Relaxed structures: P42/mnm TaO2(100) on P63/mmc Ti2AlN(0001)

1 cell of TaO2(100) on 2 of Ti2AlN(0001), with [001] along [11-20]; the film is strained by +4.3% and +4.1% in the plane and −6.6% along its normal. The learned potential PET-MAD placed the film on the substrate, for up to three pairs of terminations. DFT then relaxed up to 6 Å on each side of the interface, with the rest of the substrate held and the rest of the film rigid, and the same atoms of each slab alone.

The strained slab of P42/mnm TaO2(100) alone (10 O and 5 Ta atoms), relaxed in r2SCAN+rVV10:
15
Lattice="2.9751 0 0 0 5.1531 0 0 0 25.6" pbc="T T F"
O 0.001 2.847 6.995
Ta 1.488 3.179 8.172
O 0.001 4.371 8.978
O 1.488 1.686 9.331
Ta 0.001 0.624 10.491
O 1.488 4.713 11.474
O 0.001 2.169 11.731
Ta 1.49 3.176 12.8
O 0 4.157 13.882
O 1.489 1.642 14.106
Ta 0.003 0.57 15.101
O 1.486 4.726 16.234
O 2.971 2.016 16.552
Ta 1.486 3.189 17.364
O 2.974 3.506 18.574
